Relaxed structures from a DFT study of CHC(CF3)O adsorbed on Cu(111)

They can include metastable forms and reference structures, such as a clean host or a free molecule. Learned potentials proposed many of the starting structures, and made any amorphous part.

A slab (C3Cu64F3HO), relaxed in rev-vdW-DF2 with the first 32 atoms held:
72
Lattice="10.2041 0 0 -5.102 8.837 0 0 0 25" pbc="T T F"
Cu 1.276 0.736 6
Cu 3.826 0.736 6
Cu 6.378 0.736 6
Cu 8.929 0.736 6
Cu 0 2.946 6
Cu 2.551 2.946 6
Cu 5.102 2.946 6
Cu 7.653 2.946 6
Cu -1.276 5.155 6
Cu 1.275 5.155 6
Cu 3.826 5.155 6
Cu 6.378 5.155 6
Cu -2.551 7.364 6
Cu 0 7.364 6
Cu 2.551 7.364 6
Cu 5.102 7.364 6
Cu 0 0 8.083
Cu 2.551 0 8.083
Cu 5.102 0 8.083
Cu 7.653 0 8.083
Cu -1.276 2.209 8.083
Cu 1.275 2.209 8.083
Cu 3.826 2.209 8.083
Cu 6.378 2.209 8.083
Cu -2.551 4.418 8.083
Cu 0 4.418 8.083
Cu 2.551 4.418 8.083
Cu 5.102 4.418 8.083
Cu -3.827 6.628 8.083
Cu -1.276 6.628 8.083
Cu 1.276 6.628 8.083
Cu 3.826 6.628 8.083
Cu 5.074 1.497 10.138
Cu -1.309 3.687 10.146
Cu 1.246 3.689 10.138
Cu 6.346 3.689 10.139
Cu -2.58 5.902 10.14
Cu -0.032 5.908 10.14
Cu -3.851 8.116 10.127
Cu -1.3 8.128 10.132
Cu -0.038 1.477 10.16
Cu 2.512 1.486 10.152
Cu 7.65 1.466 10.179
Cu 3.796 3.724 10.174
Cu 2.525 5.903 10.163
Cu 5.064 5.923 10.187
Cu 1.262 8.11 10.157
Cu 3.801 8.11 10.175
Cu 1.267 0.775 12.213
Cu 3.788 0.764 12.202
Cu 6.308 0.77 12.205
Cu -0.05 2.969 12.193
Cu 2.504 2.963 12.203
Cu 5.061 2.972 12.21
Cu 7.612 2.955 12.207
Cu 1.186 5.134 12.174
Cu 6.37 5.149 12.188
Cu -1.317 5.16 12.214
Cu -2.533 7.371 12.18
Cu -0.065 7.382 12.195
Cu 2.417 7.38 12.207
Cu 5.2 7.404 12.209
Cu 8.873 0.756 12.338
Cu 3.773 5.161 12.285
C 4.654 8.633 13.831
O 3.291 6.629 13.867
C 4.256 7.402 14.341
H 0.293 0.306 14.459
F 5.396 5.559 15.326
C 4.898 6.798 15.595
F -4.287 7.544 16.076
F 3.986 6.661 16.582

A slab (C3Cu64F3HO), relaxed in rev-vdW-DF2 with the first 32 atoms held:
72
Lattice="10.2041 0 0 -5.102 8.837 0 0 0 25" pbc="T T F"
Cu 1.276 0.736 6
Cu 3.826 0.736 6
Cu 6.378 0.736 6
Cu 8.929 0.736 6
Cu 0 2.946 6
Cu 2.551 2.946 6
Cu 5.102 2.946 6
Cu 7.653 2.946 6
Cu -1.276 5.155 6
Cu 1.275 5.155 6
Cu 3.826 5.155 6
Cu 6.378 5.155 6
Cu -2.551 7.364 6
Cu 0 7.364 6
Cu 2.551 7.364 6
Cu 5.102 7.364 6
Cu 0 0 8.083
Cu 2.551 0 8.083
Cu 5.102 0 8.083
Cu 7.653 0 8.083
Cu -1.276 2.209 8.083
Cu 1.275 2.209 8.083
Cu 3.826 2.209 8.083
Cu 6.378 2.209 8.083
Cu -2.551 4.418 8.083
Cu 0 4.418 8.083
Cu 2.551 4.418 8.083
Cu 5.102 4.418 8.083
Cu -3.827 6.628 8.083
Cu -1.276 6.628 8.083
Cu 1.276 6.628 8.083
Cu 3.826 6.628 8.083
Cu -0.029 1.492 10.137
Cu 7.625 1.491 10.134
Cu 1.246 3.696 10.138
Cu 3.799 3.697 10.147
Cu 6.353 3.696 10.14
Cu -2.577 5.908 10.138
Cu -0.027 5.912 10.137
Cu 2.526 5.915 10.142
Cu 5.078 5.911 10.145
Cu 3.799 8.126 10.138
Cu 2.541 1.48 10.171
Cu 5.059 1.481 10.174
Cu -1.305 3.721 10.165
Cu -3.83 8.108 10.17
Cu -1.304 8.122 10.187
Cu 1.227 8.111 10.171
Cu 1.21 0.77 12.186
Cu 6.375 0.774 12.189
Cu 8.894 0.766 12.208
Cu -0.037 2.975 12.199
Cu 2.509 2.994 12.193
Cu 5.08 2.993 12.198
Cu 7.621 2.973 12.2
Cu -1.311 5.172 12.231
Cu 1.269 5.163 12.185
Cu 3.794 5.185 12.211
Cu 6.317 5.158 12.19
Cu 2.53 7.39 12.197
Cu 5.054 7.389 12.199
Cu 3.799 0.808 12.279
Cu -2.627 7.333 12.262
Cu 0.01 7.352 12.262
C -1.279 6.914 13.761
O 3.684 0.445 14.21
H -1.266 5.985 14.352
C -1.429 8.051 14.572
C -1.657 7.901 16.091
F -2.871 8.398 16.427
F -1.615 6.614 16.508
F -0.721 8.585 16.783

A slab (C3Cu64F3HO), relaxed in rev-vdW-DF2 with the first 32 atoms held:
72
Lattice="10.2041 0 0 -5.102 8.837 0 0 0 25" pbc="T T F"
Cu 1.276 0.736 6
Cu 3.826 0.736 6
Cu 6.378 0.736 6
Cu 8.929 0.736 6
Cu 0 2.946 6
Cu 2.551 2.946 6
Cu 5.102 2.946 6
Cu 7.653 2.946 6
Cu -1.276 5.155 6
Cu 1.275 5.155 6
Cu 3.826 5.155 6
Cu 6.378 5.155 6
Cu -2.551 7.364 6
Cu 0 7.364 6
Cu 2.551 7.364 6
Cu 5.102 7.364 6
Cu 0 0 8.083
Cu 2.551 0 8.083
Cu 5.102 0 8.083
Cu 7.653 0 8.083
Cu -1.276 2.209 8.083
Cu 1.275 2.209 8.083
Cu 3.826 2.209 8.083
Cu 6.378 2.209 8.083
Cu -2.551 4.418 8.083
Cu 0 4.418 8.083
Cu 2.551 4.418 8.083
Cu 5.102 4.418 8.083
Cu -3.827 6.628 8.083
Cu -1.276 6.628 8.083
Cu 1.276 6.628 8.083
Cu 3.826 6.628 8.083
Cu -0.027 1.487 10.139
Cu 5.071 1.488 10.137
Cu -1.305 3.693 10.145
Cu 1.251 3.696 10.14
Cu 3.797 3.697 10.134
Cu 6.342 3.693 10.138
Cu -2.584 5.901 10.142
Cu -0.027 5.907 10.147
Cu -3.857 8.114 10.136
Cu -1.303 8.119 10.138
Cu 2.503 1.479 10.165
Cu 7.646 1.472 10.17
Cu 2.522 5.924 10.174
Cu 5.069 5.928 10.171
Cu 1.265 8.105 10.171
Cu 3.793 8.114 10.187
Cu 1.244 0.758 12.231
Cu 3.784 0.754 12.199
Cu 6.317 0.776 12.186
Cu -0.033 2.996 12.19
Cu 2.512 2.96 12.2
Cu 5.06 2.961 12.207
Cu 7.608 2.975 12.199
Cu 3.793 5.138 12.188
Cu -1.318 5.168 12.211
Cu 1.223 5.151 12.197
Cu 6.345 5.161 12.197
Cu -2.561 7.366 12.184
Cu -0.063 7.377 12.193
Cu 8.916 0.817 12.264
Cu 2.474 7.354 12.279
Cu 5.119 7.364 12.26
C 4.845 8.702 13.763
O 2.748 7.594 14.213
H 0.554 0.318 14.352
C 3.812 8.211 14.579
C 3.878 8.386 16.11
F -0.117 0.212 16.52
F 7.904 0.241 16.549
F 3.876 7.179 16.721

A slab (C3Cu64F3HO), relaxed in rev-vdW-DF2 with the first 32 atoms held:
72
Lattice="10.2041 0 0 -5.102 8.837 0 0 0 25" pbc="T T F"
Cu 1.276 0.736 6
Cu 3.826 0.736 6
Cu 6.378 0.736 6
Cu 8.929 0.736 6
Cu 0 2.946 6
Cu 2.551 2.946 6
Cu 5.102 2.946 6
Cu 7.653 2.946 6
Cu -1.276 5.155 6
Cu 1.275 5.155 6
Cu 3.826 5.155 6
Cu 6.378 5.155 6
Cu -2.551 7.364 6
Cu 0 7.364 6
Cu 2.551 7.364 6
Cu 5.102 7.364 6
Cu 0 0 8.083
Cu 2.551 0 8.083
Cu 5.102 0 8.083
Cu 7.653 0 8.083
Cu -1.276 2.209 8.083
Cu 1.275 2.209 8.083
Cu 3.826 2.209 8.083
Cu 6.378 2.209 8.083
Cu -2.551 4.418 8.083
Cu 0 4.418 8.083
Cu 2.551 4.418 8.083
Cu 5.102 4.418 8.083
Cu -3.827 6.628 8.083
Cu -1.276 6.628 8.083
Cu 1.276 6.628 8.083
Cu 3.826 6.628 8.083
Cu -0.024 1.493 10.145
Cu 2.525 1.489 10.139
Cu 5.075 1.493 10.136
Cu 7.628 1.496 10.142
Cu -1.303 3.707 10.138
Cu -2.579 5.909 10.134
Cu -0.029 5.91 10.137
Cu -3.851 8.114 10.14
Cu 1.246 8.115 10.138
Cu 3.799 8.116 10.147
Cu 1.272 3.689 10.17
Cu 3.798 3.704 10.187
Cu 6.329 3.692 10.171
Cu 2.541 5.898 10.171
Cu 5.059 5.9 10.174
Cu -1.305 8.139 10.165
Cu 1.215 0.74 12.19
Cu 6.371 0.743 12.184
Cu 3.792 0.752 12.231
Cu 8.896 0.766 12.211
Cu -0.048 2.97 12.199
Cu 7.632 2.971 12.197
Cu -1.31 5.184 12.207
Cu 1.211 5.187 12.186
Cu 6.375 5.192 12.188
Cu -2.583 7.391 12.2
Cu -0.036 7.392 12.199
Cu 2.508 7.412 12.194
Cu 5.079 7.411 12.197
Cu 2.475 2.917 12.265
Cu 5.11 2.93 12.259
Cu 3.796 5.226 12.28
C 3.812 2.498 13.762
O 3.742 4.869 14.214
H 3.827 1.569 14.352
C 3.744 3.638 14.58
C 3.66 3.494 16.113
F 3.665 2.204 16.525
F 2.525 4.066 16.576
F 4.709 4.114 16.701

A slab (C3Cu64F3HO), relaxed in rev-vdW-DF2 with the first 32 atoms held:
72
Lattice="10.2041 0 0 -5.102 8.837 0 0 0 25" pbc="T T F"
Cu 1.276 0.736 6
Cu 3.826 0.736 6
Cu 6.378 0.736 6
Cu 8.929 0.736 6
Cu 0 2.946 6
Cu 2.551 2.946 6
Cu 5.102 2.946 6
Cu 7.653 2.946 6
Cu -1.276 5.155 6
Cu 1.275 5.155 6
Cu 3.826 5.155 6
Cu 6.378 5.155 6
Cu -2.551 7.364 6
Cu 0 7.364 6
Cu 2.551 7.364 6
Cu 5.102 7.364 6
Cu 0 0 8.083
Cu 2.551 0 8.083
Cu 5.102 0 8.083
Cu 7.653 0 8.083
Cu -1.276 2.209 8.083
Cu 1.275 2.209 8.083
Cu 3.826 2.209 8.083
Cu 6.378 2.209 8.083
Cu -2.551 4.418 8.083
Cu 0 4.418 8.083
Cu 2.551 4.418 8.083
Cu 5.102 4.418 8.083
Cu -3.827 6.628 8.083
Cu -1.276 6.628 8.083
Cu 1.276 6.628 8.083
Cu 3.826 6.628 8.083
Cu 5.075 1.488 10.146
Cu 7.625 1.486 10.146
Cu 1.252 3.701 10.142
Cu 6.349 3.7 10.138
Cu -2.58 5.908 10.135
Cu -3.854 8.118 10.134
Cu -1.305 8.114 10.138
Cu 1.249 8.114 10.146
Cu 3.799 8.114 10.14
Cu -0.025 1.497 10.159
Cu 2.523 1.5 10.156
Cu -1.291 3.696 10.156
Cu 3.784 3.703 10.185
Cu -0.011 5.899 10.156
Cu 2.523 5.896 10.187
Cu 5.05 5.896 10.168
Cu 1.236 0.72 12.199
Cu 3.798 0.747 12.196
Cu 6.346 0.757 12.215
Cu 8.893 0.762 12.205
Cu 5.091 2.944 12.184
Cu -0.044 2.96 12.233
Cu 7.625 2.962 12.2
Cu -1.342 5.192 12.196
Cu 6.369 5.174 12.187
Cu -2.583 7.387 12.202
Cu -0.036 7.391 12.193
Cu 2.514 7.415 12.188
Cu 5.077 7.408 12.188
Cu 2.472 2.909 12.253
Cu 1.181 5.174 12.269
Cu 3.844 5.202 12.285
C 1.485 3.853 13.78
O 3.58 4.97 14.216
H 0.679 3.393 14.37
C 2.518 4.35 14.588
C 2.464 4.175 16.12
F 1.348 3.534 16.54
F 3.53 3.457 16.545
F 2.5 5.378 16.735
